Relaxed structures from a DFT study of these cases:
- butanoic acid adsorbed on amorphous HfO2 with 6.7 OH per nm²
- the reaction nPrCOOH → C4H7O2* + H* (by O-H scission; nPrCOOH = butanoic acid) on amorphous HfO2 with 6.7 OH per nm²
- the reaction OH* + nPrCOOH → C4H7O2* + H2O (nPrCOOH = butanoic acid) on amorphous HfO2 with 6.7 OH per nm²

They can include metastable forms and reference structures, such as a clean host or a free molecule. Learned potentials proposed many of the starting structures, and made any amorphous part.

A slab (C4H22Hf28O65), relaxed in r2SCAN+rVV10 with the first 49 atoms held:
119
Lattice="11.0452 0 0 -0.3012 10.8186 0 0 0 32.5" pbc="T T F"
H 3.936 6.808 6
O 4.146 7.474 6.655
H 0.503 1.544 7.021
H 2.618 3.776 7.006
O 1.034 0.885 7.479
O 1.971 3.436 7.627
H 6.892 8.544 7.691
O 1.544 9.102 7.87
O 9.528 8.735 8.066
Hf 3.057 7.979 8.209
H 4.377 10.627 8.22
O 2.018 6.307 8.3
O 4.565 9.685 8.312
O 6.901 8.256 8.61
Hf -0.088 9.996 8.558
O 10.165 4.413 8.75
Hf 2.333 1.742 8.914
O 4.261 1.958 8.916
Hf 1.026 4.792 8.981
H 6.879 6.044 8.958
O 9.872 0.572 9.287
O 6.962 5.309 9.578
O 7.57 2.533 9.751
Hf 8.725 8.243 9.782
O 1.72 0.124 9.932
Hf 5.617 9.168 10.042
O 1.548 3.061 10.13
Hf 8.717 4.309 10.109
O 3.958 7.954 10.117
Hf 5.618 2.347 10.356
O 9.403 6.454 10.39
O 10.53 9.066 10.431
O 5.564 0.263 10.567
Hf 8.797 1.012 10.78
O 7.66 9.826 10.836
O 0.983 5.385 10.872
O 5.046 4.194 10.951
O 6.887 7.56 10.973
O 9.74 2.813 11.216
Hf 6.206 5.764 11.69
O 1.466 8.172 11.661
Hf 0.732 10.249 11.7
Hf -0.152 6.857 11.828
Hf 0.517 3.438 11.92
O 7.726 4.499 11.956
O 4.279 2.08 12.061
O 6.846 1.814 12.203
Hf 3.387 7.977 12.179
O 5.192 9.052 12.168
O 9.955 0.154 12.255
O 0.979 1.478 12.332
O 4.174 6.112 12.333
O 2.784 10.164 12.541
Hf 5.183 0.304 12.646
O 10.296 5.038 12.59
Hf 4.024 3.997 12.769
O 9.4 8.085 12.791
Hf 7.375 8.726 12.765
O 2.083 3.872 13.165
O 6.733 6.906 13.479
Hf 7.474 3.109 13.621
O 5.773 4.243 13.607
O 6.677 10.463 13.557
O 0.434 9.899 13.721
O 0.382 6.867 13.921
Hf 10.777 1.065 13.956
O -0.088 3.149 14.212
O 3.008 8.108 14.246
O 8.851 1.695 14.252
O 4.377 0.189 14.502
Hf 10.218 5.14 14.572
Hf 10.159 8.56 14.738
Hf 2.234 10.082 14.741
O 8.279 4.684 14.803
H 5.797 4.861 14.912
O 7.977 8.782 14.86
O 3.198 5.209 15.015
O 1.535 1.222 15.065
O 6.538 1.867 15.098
Hf 1.852 3.314 15.16
Hf 7.919 0.16 15.262
O 3.874 2.858 15.279
Hf 7.414 6.69 15.377
Hf 1.924 6.799 15.379
O 9.686 10.508 15.441
O 9.456 6.818 15.626
O 0.737 5.033 15.819
O 5.88 5.303 15.834
O 0.973 8.612 15.86
Hf 4.901 1.313 16.082
O 6.054 10.579 16.613
H 10.496 0.255 16.71
O 3.054 10.695 16.693
Hf 4.184 4.676 16.789
H 5.951 9.637 16.846
O 6.614 7.638 16.947
O 8.519 1.33 17.192
O 2.364 3.57 17.246
O 2.938 6.455 17.172
H 7.839 3.841 17.35
H 2.418 10.783 17.409
H 6.037 7.122 17.534
O 10.662 0.802 17.577
O 5.084 2.824 17.585
H 1.704 4.139 17.659
H 10.312 4.013 17.784
C 9.562 1.441 17.856
H 8.242 5.417 18.048
H 3.157 6.915 17.986
H 5.86 2.897 18.146
C 8.228 4.341 18.238
O 4.9 5.567 18.467
C 9.616 3.844 18.615
C 9.655 2.362 19.033
H 5.564 5.177 19.037
H 7.538 4.172 19.073
H 9.998 4.43 19.454
H 10.581 2.143 19.562
H 8.812 2.153 19.698

A slab (C4H22Hf28O65), relaxed in r2SCAN+rVV10 with the first 49 atoms held:
119
Lattice="11.0452 0 0 -0.3012 10.8186 0 0 0 32.5" pbc="T T F"
H 3.936 6.808 6
O 4.146 7.474 6.655
H 0.503 1.544 7.021
H 2.618 3.776 7.006
O 1.034 0.885 7.479
O 1.971 3.436 7.627
H 6.892 8.544 7.691
O 1.544 9.102 7.87
O 9.528 8.735 8.066
Hf 3.057 7.979 8.209
H 4.377 10.627 8.22
O 2.018 6.307 8.3
O 4.565 9.685 8.312
O 6.901 8.256 8.61
Hf -0.088 9.996 8.558
O 10.165 4.413 8.75
Hf 2.333 1.742 8.914
O 4.261 1.958 8.916
Hf 1.026 4.792 8.981
H 6.879 6.044 8.958
O 9.872 0.572 9.287
O 6.962 5.309 9.578
O 7.57 2.533 9.751
Hf 8.725 8.243 9.782
O 1.72 0.124 9.932
Hf 5.617 9.168 10.042
O 1.548 3.061 10.13
Hf 8.717 4.309 10.109
O 3.958 7.954 10.117
Hf 5.618 2.347 10.356
O 9.403 6.454 10.39
O 10.53 9.066 10.431
O 5.564 0.263 10.567
Hf 8.797 1.012 10.78
O 7.66 9.826 10.836
O 0.983 5.385 10.872
O 5.046 4.194 10.951
O 6.887 7.56 10.973
O 9.74 2.813 11.216
Hf 6.206 5.764 11.69
O 1.466 8.172 11.661
Hf 0.732 10.249 11.7
Hf -0.152 6.857 11.828
Hf 0.517 3.438 11.92
O 7.726 4.499 11.956
O 4.279 2.08 12.061
O 6.846 1.814 12.203
Hf 3.387 7.977 12.179
O 5.192 9.052 12.168
O 9.965 0.158 12.256
O 0.984 1.476 12.335
O 4.178 6.117 12.33
Hf 5.162 0.302 12.638
O 10.291 5.042 12.591
O 2.801 10.175 12.554
Hf 4.021 4.001 12.754
O 9.413 8.098 12.784
Hf 7.387 8.69 12.754
O 2.087 3.86 13.151
O 6.781 6.87 13.492
O 6.687 10.454 13.499
Hf 7.481 3.134 13.616
O 5.766 4.255 13.597
O 0.458 9.906 13.729
O 0.388 6.874 13.916
Hf 10.786 1.06 13.979
O 8.859 1.723 14.233
O -0.079 3.157 14.207
O 3.018 8.11 14.244
O 4.423 0.193 14.527
Hf 10.203 5.157 14.574
Hf 10.157 8.601 14.744
O 8.276 4.681 14.827
H 5.75 4.954 14.835
O 7.966 8.775 14.834
Hf 2.259 10.099 14.754
O 3.175 5.188 14.984
Hf 7.919 0.141 15.143
O 1.567 1.227 15.067
O 6.573 1.886 15.102
Hf 1.844 3.32 15.146
O 3.887 2.864 15.305
Hf 7.402 6.731 15.442
Hf 1.917 6.812 15.363
O 9.638 10.526 15.387
O 9.457 6.849 15.62
O 0.73 5.046 15.814
O 5.808 5.388 15.77
O 0.997 8.617 15.866
Hf 4.954 1.331 16.113
H 10.258 2.552 16.622
Hf 4.178 4.637 16.721
O 6.387 7.912 16.745
O 3.122 10.686 16.708
O 6.231 10.691 16.68
H 6.135 9.723 16.868
O 2.343 3.601 17.241
O 2.96 6.421 17.162
H 5.806 7.484 17.383
H 8.842 1.95 17.48
H 10.017 4.945 17.53
H 2.529 10.72 17.463
C 9.917 2.139 17.577
O 5.097 2.851 17.578
H 1.677 4.209 17.584
H 10.423 1.185 17.725
O 7.59 5.609 17.829
H 3.184 6.929 17.944
H 6.551 5.587 18.041
H 5.888 3.047 18.12
C 8.111 4.511 18.37
C 9.608 4.498 18.441
O 5.139 5.535 18.38
C 10.18 3.115 18.715
O 7.416 3.62 18.834
H 0.212 3.201 18.881
H 5.173 5.053 19.212
H 9.87 5.202 19.24
H 9.75 2.726 19.641

A slab (C4H22Hf28O65), relaxed in r2SCAN+rVV10 with the first 49 atoms held:
119
Lattice="11.0452 0 0 -0.3012 10.8186 0 0 0 32.5" pbc="T T F"
H 3.936 6.808 6
O 4.146 7.474 6.655
H 0.503 1.544 7.021
H 2.618 3.776 7.006
O 1.034 0.885 7.479
O 1.971 3.436 7.627
H 6.892 8.544 7.691
O 1.544 9.102 7.87
O 9.528 8.735 8.066
Hf 3.057 7.979 8.209
H 4.377 10.627 8.22
O 2.018 6.307 8.3
O 4.565 9.685 8.312
O 6.901 8.256 8.61
Hf -0.088 9.996 8.558
O 10.165 4.413 8.75
Hf 2.333 1.742 8.914
O 4.261 1.958 8.916
Hf 1.026 4.792 8.981
H 6.879 6.044 8.958
O 9.872 0.572 9.287
O 6.962 5.309 9.578
O 7.57 2.533 9.751
Hf 8.725 8.243 9.782
O 1.72 0.124 9.932
Hf 5.617 9.168 10.042
O 1.548 3.061 10.13
Hf 8.717 4.309 10.109
O 3.958 7.954 10.117
Hf 5.618 2.347 10.356
O 9.403 6.454 10.39
O 10.53 9.066 10.431
O 5.564 0.263 10.567
Hf 8.797 1.012 10.78
O 7.66 9.826 10.836
O 0.983 5.385 10.872
O 5.046 4.194 10.951
O 6.887 7.56 10.973
O 9.74 2.813 11.216
Hf 6.206 5.764 11.69
O 1.466 8.172 11.661
Hf 0.732 10.249 11.7
Hf -0.152 6.857 11.828
Hf 0.517 3.438 11.92
O 7.726 4.499 11.956
O 4.279 2.08 12.061
O 6.846 1.814 12.203
Hf 3.387 7.977 12.179
O 5.192 9.052 12.168
O 9.954 0.153 12.255
O 0.975 1.478 12.328
O 4.174 6.112 12.331
O 2.779 10.165 12.543
Hf 5.189 0.307 12.647
O 10.295 5.038 12.589
Hf 4.025 3.997 12.772
O 9.402 8.085 12.797
Hf 7.382 8.723 12.761
O 2.082 3.874 13.166
O 6.738 6.905 13.48
O 6.685 10.46 13.546
Hf 7.473 3.11 13.619
O 5.777 4.254 13.603
O 0.427 9.897 13.723
O 0.381 6.868 13.925
Hf 10.778 1.063 13.952
O 8.852 1.696 14.241
O -0.087 3.147 14.216
O 3.005 8.102 14.246
O 4.385 0.164 14.504
Hf 10.218 5.145 14.571
Hf 2.234 10.08 14.739
O 8.282 4.678 14.819
Hf 10.158 8.573 14.753
H 5.803 4.857 14.918
O 7.979 8.79 14.862
O 1.555 1.216 15.042
O 3.195 5.21 15.02
O 6.516 1.858 15.051
Hf 7.919 0.157 15.249
Hf 1.851 3.307 15.16
O 3.881 2.862 15.268
Hf 7.413 6.691 15.378
Hf 1.922 6.798 15.381
O 9.685 10.527 15.467
O 9.453 6.821 15.628
O 0.729 5.032 15.824
O 5.885 5.296 15.841
O 0.974 8.611 15.865
Hf 4.903 1.31 16.069
O 6.073 10.594 16.624
H 10.503 0.559 16.676
O 3.062 10.688 16.691
Hf 4.18 4.67 16.791
O 6.602 7.643 16.939
H 5.962 9.651 16.85
O 8.443 1.499 17.069
O 2.351 3.578 17.241
O 2.934 6.443 17.185
O 10.659 1.349 17.313
H 2.437 10.776 17.416
C 9.51 1.948 17.494
H 10.159 3.926 17.544
H 6.015 7.13 17.517
O 5.029 2.802 17.582
H 1.681 4.155 17.626
H 7.623 3.884 17.695
H 3.156 6.916 17.99
C 9.602 3.259 18.217
H 5.542 2.809 18.393
O 4.928 5.547 18.464
C 8.256 3.865 18.588
H 8.419 4.904 18.889
H 5.695 5.213 18.932
H 10.251 3.123 19.088
H 7.365 2.066 19.421
C 7.574 3.097 19.717
H 6.634 3.565 20.026
H 8.207 3.063 20.607

A slab (C4H22Hf28O65), relaxed in r2SCAN+rVV10 with the first 49 atoms held:
119
Lattice="11.0452 0 0 -0.3012 10.8186 0 0 0 32.5" pbc="T T F"
H 3.936 6.808 6
O 4.146 7.474 6.655
H 0.503 1.544 7.021
H 2.618 3.776 7.006
O 1.034 0.885 7.479
O 1.971 3.436 7.627
H 6.892 8.544 7.691
O 1.544 9.102 7.87
O 9.528 8.735 8.066
Hf 3.057 7.979 8.209
H 4.377 10.627 8.22
O 2.018 6.307 8.3
O 4.565 9.685 8.312
O 6.901 8.256 8.61
Hf -0.088 9.996 8.558
O 10.165 4.413 8.75
Hf 2.333 1.742 8.914
O 4.261 1.958 8.916
Hf 1.026 4.792 8.981
H 6.879 6.044 8.958
O 9.872 0.572 9.287
O 6.962 5.309 9.578
O 7.57 2.533 9.751
Hf 8.725 8.243 9.782
O 1.72 0.124 9.932
Hf 5.617 9.168 10.042
O 1.548 3.061 10.13
Hf 8.717 4.309 10.109
O 3.958 7.954 10.117
Hf 5.618 2.347 10.356
O 9.403 6.454 10.39
O 10.53 9.066 10.431
O 5.564 0.263 10.567
Hf 8.797 1.012 10.78
O 7.66 9.826 10.836
O 0.983 5.385 10.872
O 5.046 4.194 10.951
O 6.887 7.56 10.973
O 9.74 2.813 11.216
Hf 6.206 5.764 11.69
O 1.466 8.172 11.661
Hf 0.732 10.249 11.7
Hf -0.152 6.857 11.828
Hf 0.517 3.438 11.92
O 7.726 4.499 11.956
O 4.279 2.08 12.061
O 6.846 1.814 12.203
Hf 3.387 7.977 12.179
O 5.192 9.052 12.168
O 9.963 0.157 12.256
O 0.979 1.477 12.329
O 4.17 6.114 12.328
O 2.8 10.184 12.549
Hf 5.162 0.305 12.632
O 10.3 5.041 12.598
Hf 7.375 8.698 12.743
Hf 4.025 4.003 12.766
O 9.4 8.091 12.786
O 2.088 3.873 13.163
O 6.73 6.886 13.469
O 6.694 10.461 13.488
Hf 7.474 3.124 13.618
O 5.77 4.25 13.607
O 0.454 9.892 13.735
O 0.386 6.881 13.924
Hf 10.788 1.06 13.98
O 8.858 1.723 14.241
O -0.073 3.151 14.225
O 3.004 8.114 14.241
O 4.452 0.144 14.526
Hf 10.222 5.148 14.582
Hf 10.129 8.591 14.733
O 8.279 4.693 14.808
O 7.942 8.764 14.831
Hf 2.268 10.109 14.756
H 5.793 4.866 14.925
O 1.579 1.227 15.037
O 3.208 5.199 15.011
Hf 7.91 0.142 15.143
O 6.562 1.864 15.099
Hf 1.862 3.318 15.164
O 3.905 2.855 15.295
Hf 7.413 6.692 15.378
Hf 1.942 6.781 15.363
O 9.628 10.523 15.382
O 9.454 6.836 15.614
O 0.749 5.046 15.815
O 5.879 5.307 15.845
O 0.993 8.611 15.902
Hf 4.912 1.315 16.102
O 3.074 10.727 16.693
O 6.241 10.695 16.713
Hf 4.19 4.67 16.809
H 10.341 2.044 16.948
O 6.623 7.657 16.943
H 6.147 9.763 16.99
O 2.361 3.587 17.239
O 2.96 6.46 17.164
H 2.646 0.06 17.331
H 8.598 2.107 17.284
H 0.363 8.993 17.295
H 6.038 7.159 17.533
O 5.06 2.808 17.61
C 9.589 2.382 17.666
H 9.618 3.474 17.698
H 1.678 4.126 17.654
H 3.16 6.931 17.977
O 10.687 9.245 17.969
O 1.065 0.366 18.099
C -0.238 10.518 18.301
H 5.328 2.786 18.529
O 4.908 5.527 18.495
H 8.698 10.646 18.518
C 9.888 0.247 18.998
C 9.848 1.769 19.036
H 5.66 5.197 18.988
H 10.802 2.135 19.425
H 9.071 2.086 19.737
H 9.598 10.649 20.012

A slab (C4H22Hf28O65), relaxed in r2SCAN+rVV10 with the first 49 atoms held:
119
Lattice="11.0452 0 0 -0.3012 10.8186 0 0 0 32.5" pbc="T T F"
H 3.936 6.808 6
O 4.146 7.474 6.655
H 0.503 1.544 7.021
H 2.618 3.776 7.006
O 1.034 0.885 7.479
O 1.971 3.436 7.627
H 6.892 8.544 7.691
O 1.544 9.102 7.87
O 9.528 8.735 8.066
Hf 3.057 7.979 8.209
H 4.377 10.627 8.22
O 2.018 6.307 8.3
O 4.565 9.685 8.312
O 6.901 8.256 8.61
Hf -0.088 9.996 8.558
O 10.165 4.413 8.75
Hf 2.333 1.742 8.914
O 4.261 1.958 8.916
Hf 1.026 4.792 8.981
H 6.879 6.044 8.958
O 9.872 0.572 9.287
O 6.962 5.309 9.578
O 7.57 2.533 9.751
Hf 8.725 8.243 9.782
O 1.72 0.124 9.932
Hf 5.617 9.168 10.042
O 1.548 3.061 10.13
Hf 8.717 4.309 10.109
O 3.958 7.954 10.117
Hf 5.618 2.347 10.356
O 9.403 6.454 10.39
O 10.53 9.066 10.431
O 5.564 0.263 10.567
Hf 8.797 1.012 10.78
O 7.66 9.826 10.836
O 0.983 5.385 10.872
O 5.046 4.194 10.951
O 6.887 7.56 10.973
O 9.74 2.813 11.216
Hf 6.206 5.764 11.69
O 1.466 8.172 11.661
Hf 0.732 10.249 11.7
Hf -0.152 6.857 11.828
Hf 0.517 3.438 11.92
O 7.726 4.499 11.956
O 4.279 2.08 12.061
O 6.846 1.814 12.203
Hf 3.387 7.977 12.179
O 5.192 9.052 12.168
O 9.986 0.158 12.23
O 1.002 1.475 12.325
O 4.166 6.112 12.324
Hf 5.2 0.308 12.623
O 10.309 5.042 12.598
O 2.798 10.184 12.553
Hf 4.024 4.003 12.753
O 9.398 8.07 12.813
Hf 7.418 8.68 12.751
O 2.091 3.865 13.168
O 6.724 6.876 13.471
O 6.72 10.456 13.478
Hf 7.477 3.129 13.62
O 5.757 4.233 13.617
O 0.448 9.862 13.759
Hf 10.783 1.06 13.954
O 0.405 6.883 13.964
O 8.851 1.727 14.203
O -0.065 3.135 14.217
O 3.028 8.104 14.225
O 4.448 0.201 14.505
Hf 10.225 5.137 14.578
Hf 2.294 10.125 14.691
O 8.278 4.656 14.798
H 5.791 4.823 14.947
Hf 10.115 8.604 14.921
O 7.935 8.758 14.86
O 1.584 1.209 15.048
O 3.254 5.159 14.991
Hf 7.91 0.141 15.14
O 6.586 1.865 15.139
Hf 1.87 3.285 15.162
Hf 2.01 6.705 15.304
O 9.618 10.582 15.326
O 3.906 2.831 15.365
Hf 7.39 6.674 15.376
O 9.413 6.763 15.57
O 0.771 5.018 15.797
O 5.886 5.257 15.871
O 1.128 8.619 15.917
Hf 4.947 1.288 16.123
O 3.121 10.649 16.678
O 6.193 10.616 16.657
Hf 4.198 4.614 16.832
O 6.539 7.659 16.908
H 6.103 9.667 16.887
H 0.991 8.917 16.952
O 2.968 6.422 17.14
O 9.761 8.794 17.158
O 2.336 3.577 17.252
H 2.522 10.634 17.434
H 5.959 7.154 17.496
H 9.56 0.755 17.597
H 1.665 4.158 17.628
O 5.051 2.757 17.659
H 3.12 6.9 17.96
C 10.415 9.2 18.157
O 0.633 9.333 18.176
H 8.078 1.426 18.307
C 8.993 0.871 18.529
H 5.406 2.762 18.548
O 4.889 5.471 18.522
H 7.743 9.749 18.487
H 5.628 5.165 19.05
C 8.386 10.331 19.149
H 9.605 1.485 19.194
C 9.652 9.525 19.42
H 9.389 8.568 19.885
H 10.328 10.046 20.101
H 7.841 10.465 20.088

A slab (C4H22Hf28O65), relaxed in r2SCAN+rVV10 with the first 49 atoms held:
119
Lattice="11.0452 0 0 -0.3012 10.8186 0 0 0 32.5" pbc="T T F"
H 3.936 6.808 6
O 4.146 7.474 6.655
H 0.503 1.544 7.021
H 2.618 3.776 7.005
O 1.034 0.885 7.479
O 1.971 3.436 7.627
H 6.892 8.544 7.691
O 1.544 9.102 7.87
O 9.528 8.735 8.066
Hf 3.057 7.979 8.209
H 4.377 10.627 8.22
O 2.018 6.307 8.3
O 4.565 9.685 8.312
O 6.901 8.256 8.61
Hf -0.088 9.996 8.558
O 10.165 4.413 8.75
Hf 2.333 1.742 8.914
O 4.261 1.958 8.916
Hf 1.026 4.792 8.981
H 6.879 6.044 8.958
O 9.872 0.572 9.287
O 6.962 5.309 9.578
O 7.57 2.533 9.751
Hf 8.725 8.243 9.782
O 1.72 0.124 9.932
Hf 5.617 9.168 10.042
O 1.548 3.061 10.13
Hf 8.717 4.309 10.109
O 3.958 7.954 10.117
Hf 5.618 2.347 10.356
O 9.403 6.454 10.39
O 10.53 9.066 10.431
O 5.564 0.263 10.567
Hf 8.797 1.012 10.78
O 7.66 9.826 10.836
O 0.983 5.385 10.872
O 5.046 4.194 10.951
O 6.887 7.56 10.973
O 9.74 2.813 11.216
Hf 6.206 5.764 11.69
O 1.466 8.172 11.661
Hf 0.732 10.249 11.7
Hf -0.152 6.857 11.828
Hf 0.517 3.438 11.92
O 7.726 4.499 11.956
O 4.279 2.08 12.061
O 6.846 1.814 12.203
Hf 3.387 7.977 12.179
O 5.192 9.052 12.168
O 9.964 0.176 12.243
O 0.997 1.495 12.356
O 4.184 6.128 12.356
O 2.779 10.163 12.534
Hf 5.208 0.302 12.646
O 10.286 5.051 12.59
Hf 4.035 3.954 12.813
O 9.403 8.108 12.814
Hf 7.375 8.742 12.77
O 2.063 4.026 13.16
O 6.78 6.886 13.447
Hf 7.478 3.106 13.614
O 5.804 4.322 13.617
O 6.677 10.455 13.61
O 0.442 9.904 13.718
O 0.405 6.861 13.92
Hf 10.735 1.063 13.976
O -0.087 3.161 14.18
O 8.821 1.712 14.31
O 3.003 8.142 14.268
O 4.358 0.204 14.473
Hf 10.266 5.139 14.571
Hf 2.23 10.104 14.722
O 3.837 2.885 14.847
O 8.3 4.725 14.785
Hf 10.146 8.605 14.754
H 5.782 4.958 14.861
O 7.91 8.695 14.899
O 1.502 1.256 15.096
O 6.5 1.939 15.087
Hf 1.85 3.314 15.091
O 3.26 5.345 15.108
Hf 7.506 6.64 15.288
O 9.632 10.496 15.315
Hf 7.899 0.147 15.379
Hf 1.886 6.851 15.382
O 9.511 6.815 15.632
O 0.784 5.011 15.825
O 5.886 5.435 15.804
O 0.962 8.642 15.875
Hf 4.786 1.482 15.958
O 5.815 10.758 16.58
O 3.021 10.803 16.679
Hf 4.199 4.933 16.823
H 5.471 9.915 16.883
O 2.595 3.501 17.149
O 6.894 7.432 17.216
H 2.62 0.157 17.314
O 8.495 1.229 17.277
O 2.858 6.559 17.266
O 5.186 3.092 17.398
H 6.149 3.173 17.425
O 8.115 9.865 17.462
H 7.285 8.257 17.575
H -0.025 10.696 17.61
H 1.873 3.871 17.672
H 6.219 6.954 17.805
C 8.662 0.182 17.971
H 2.975 7.095 18.053
O 5.128 5.935 18.407
C 0.247 10.738 18.668
H 1.13 10.108 18.807
H 0.817 0.951 18.913
H 5.624 5.377 19.012
H 9.917 9.208 19.299
C 9.184 0.27 19.379
C 10.15 10.247 19.549
H 9.373 1.318 19.617
H 8.098 10.721 20.048
H 10.448 10.265 20.601

A slab (C4H20Hf28O64), relaxed in r2SCAN+rVV10 with the first 49 atoms held:
116
Lattice="11.0452 0 0 -0.3012 10.8186 0 0 0 32.5" pbc="T T F"
H 3.936 6.808 6
O 4.147 7.473 6.655
H 0.503 1.544 7.021
H 2.618 3.776 7.005
O 1.034 0.885 7.479
O 1.971 3.436 7.627
H 6.892 8.544 7.691
O 1.544 9.102 7.869
O 9.528 8.735 8.066
Hf 3.057 7.979 8.209
H 4.377 10.627 8.22
O 2.018 6.307 8.3
O 4.565 9.685 8.312
O 6.901 8.257 8.61
Hf -0.088 9.996 8.559
O 10.165 4.413 8.75
Hf 2.333 1.742 8.914
O 4.261 1.958 8.916
Hf 1.026 4.792 8.981
H 6.879 6.044 8.958
O 9.872 0.572 9.287
O 6.962 5.309 9.578
O 7.571 2.533 9.751
Hf 8.725 8.243 9.782
O 1.72 0.124 9.932
Hf 5.617 9.168 10.042
O 1.548 3.061 10.13
Hf 8.717 4.309 10.109
O 3.958 7.954 10.117
Hf 5.618 2.347 10.356
O 9.403 6.454 10.389
O 10.53 9.066 10.431
O 5.564 0.263 10.567
Hf 8.797 1.012 10.78
O 7.66 9.826 10.836
O 0.983 5.385 10.872
O 5.046 4.194 10.951
O 6.887 7.56 10.973
O 9.74 2.813 11.216
Hf 6.206 5.764 11.69
O 1.466 8.172 11.661
Hf 0.733 10.249 11.7
Hf -0.152 6.857 11.828
Hf 0.517 3.438 11.92
O 7.726 4.499 11.956
O 4.279 2.079 12.061
O 6.846 1.814 12.203
Hf 3.387 7.977 12.179
O 5.192 9.052 12.168
O 10.016 0.185 12.212
O 1.033 1.514 12.363
O 4.184 6.125 12.358
O 10.29 5.051 12.618
O 2.797 10.165 12.551
Hf 5.218 0.303 12.676
Hf 3.968 3.929 12.76
O 9.399 8.102 12.85
Hf 7.373 8.73 12.795
O 2.04 4.12 13.145
O 6.763 6.862 13.444
Hf 7.522 3.067 13.622
O 5.788 4.42 13.644
O 6.705 10.446 13.618
O 0.465 9.897 13.725
O 0.43 6.845 13.939
Hf 10.771 1.053 13.976
O 8.852 1.727 14.238
O -0.041 3.156 14.204
O 3.039 8.12 14.253
H 5.516 4.945 14.415
O 4.396 0.19 14.514
O 3.829 2.814 14.552
Hf 10.313 5.137 14.608
Hf 2.264 10.093 14.733
O 8.303 4.713 14.784
Hf 10.173 8.586 14.789
O 6.464 1.95 14.961
O 7.875 8.646 14.971
O 1.53 1.242 15.093
Hf 1.917 3.307 15.074
O 3.392 5.274 15.219
Hf 7.522 6.612 15.267
O 9.604 10.484 15.253
Hf 7.875 0.221 15.403
Hf 1.98 6.826 15.395
O 9.538 6.792 15.673
O 0.884 4.991 15.83
Hf 4.694 1.611 15.949
O 0.998 8.614 15.87
O 6.051 6.051 16.435
O 6.132 0.178 16.65
O 3.329 0.032 16.691
O 3.045 3.084 16.938
H 6.502 3.334 16.934
O 8.635 1.58 17.011
Hf 4.399 5.094 16.974
O 5.545 3.3 17.055
O 3.035 6.789 17.203
H 5.623 10.252 17.22
H 2.594 0.216 17.284
O 8.231 10.261 17.488
H 0.369 1.41 17.602
C 8.923 0.605 17.784
H 2.661 2.956 17.812
H 2.869 7.143 18.078
H 0.139 10.56 18.127
C 0.245 0.761 18.477
O 4.077 5.12 18.946
C 9.831 0.848 18.953
H 2.266 1.036 19.261
H 9.635 1.844 19.355
H 4.626 4.615 19.548
C 1.224 1.157 19.575
H 9.646 0.101 19.727
H 1.081 2.199 19.873
H 1.09 0.54 20.466

A slab (C4H20Hf28O64), relaxed in r2SCAN+rVV10 with the first 49 atoms held:
116
Lattice="11.0452 0 0 -0.3012 10.8186 0 0 0 32.5" pbc="T T F"
H 3.936 6.808 6
O 4.146 7.474 6.655
H 0.503 1.544 7.021
H 2.618 3.776 7.005
O 1.034 0.885 7.479
O 1.971 3.436 7.627
H 6.892 8.544 7.691
O 1.544 9.102 7.87
O 9.528 8.735 8.066
Hf 3.057 7.979 8.209
H 4.377 10.627 8.22
O 2.018 6.307 8.3
O 4.565 9.685 8.312
O 6.901 8.256 8.61
Hf -0.088 9.996 8.558
O 10.165 4.413 8.75
Hf 2.333 1.742 8.914
O 4.261 1.958 8.916
Hf 1.026 4.792 8.981
H 6.879 6.044 8.958
O 9.872 0.572 9.287
O 6.962 5.309 9.578
O 7.57 2.533 9.751
Hf 8.725 8.243 9.782
O 1.72 0.124 9.932
Hf 5.617 9.168 10.042
O 1.548 3.061 10.13
Hf 8.717 4.309 10.109
O 3.958 7.954 10.117
Hf 5.618 2.347 10.356
O 9.403 6.454 10.39
O 10.53 9.066 10.431
O 5.564 0.263 10.567
Hf 8.797 1.012 10.78
O 7.66 9.826 10.836
O 0.983 5.385 10.872
O 5.046 4.194 10.951
O 6.887 7.56 10.973
O 9.74 2.813 11.216
Hf 6.206 5.764 11.69
O 1.466 8.172 11.661
Hf 0.732 10.249 11.7
Hf -0.152 6.857 11.828
Hf 0.517 3.438 11.92
O 7.726 4.499 11.956
O 4.279 2.08 12.061
O 6.846 1.814 12.203
Hf 3.387 7.977 12.179
O 5.192 9.052 12.168
O 10.008 0.187 12.22
O 1.029 1.512 12.364
O 4.184 6.125 12.358
O 2.794 10.163 12.547
O 10.289 5.051 12.617
Hf 5.217 0.303 12.674
Hf 3.968 3.93 12.76
O 9.401 8.102 12.849
Hf 7.375 8.73 12.793
O 2.039 4.12 13.144
O 6.763 6.863 13.442
Hf 7.521 3.064 13.625
O 5.789 4.419 13.645
O 6.704 10.446 13.617
O 0.461 9.899 13.726
O 0.431 6.845 13.938
Hf 10.769 1.053 13.981
O -0.044 3.157 14.203
O 8.852 1.727 14.263
O 3.04 8.122 14.253
H 5.519 4.944 14.416
O 4.386 0.198 14.506
O 3.827 2.816 14.551
Hf 10.314 5.138 14.606
Hf 2.261 10.093 14.734
O 8.304 4.713 14.783
Hf 10.174 8.588 14.792
O 6.462 1.951 14.964
O 7.878 8.648 14.964
O 1.527 1.243 15.096
Hf 1.915 3.307 15.073
O 3.394 5.279 15.213
Hf 7.523 6.612 15.264
O 9.608 10.485 15.273
Hf 7.877 0.208 15.404
Hf 1.981 6.826 15.393
O 9.538 6.792 15.672
O 0.884 4.991 15.829
Hf 4.692 1.61 15.946
O 0.999 8.614 15.867
O 6.053 6.048 16.431
O 6.109 0.156 16.629
O 3.337 0.02 16.685
O 3.046 3.098 16.934
H 6.502 3.326 16.941
Hf 4.399 5.093 16.97
O 8.558 1.531 17.084
O 5.544 3.296 17.06
H 5.551 10.201 17.135
O 3.036 6.787 17.202
H 2.619 0.18 17.306
O 8.147 10.197 17.479
H 0.406 0.637 17.563
H 2.653 2.983 17.806
C 8.707 0.545 17.882
H 2.87 7.138 18.079
C 0.594 0.77 18.633
H 1.55 1.287 18.758
H 10.381 2.517 18.795
O 4.082 5.125 18.943
H 0.397 10.595 19.078
C 9.192 0.795 19.282
C 10.518 1.558 19.301
H 4.638 4.62 19.54
H 8.422 1.383 19.792
H 8.984 10.654 19.792
H 10.781 1.777 20.339
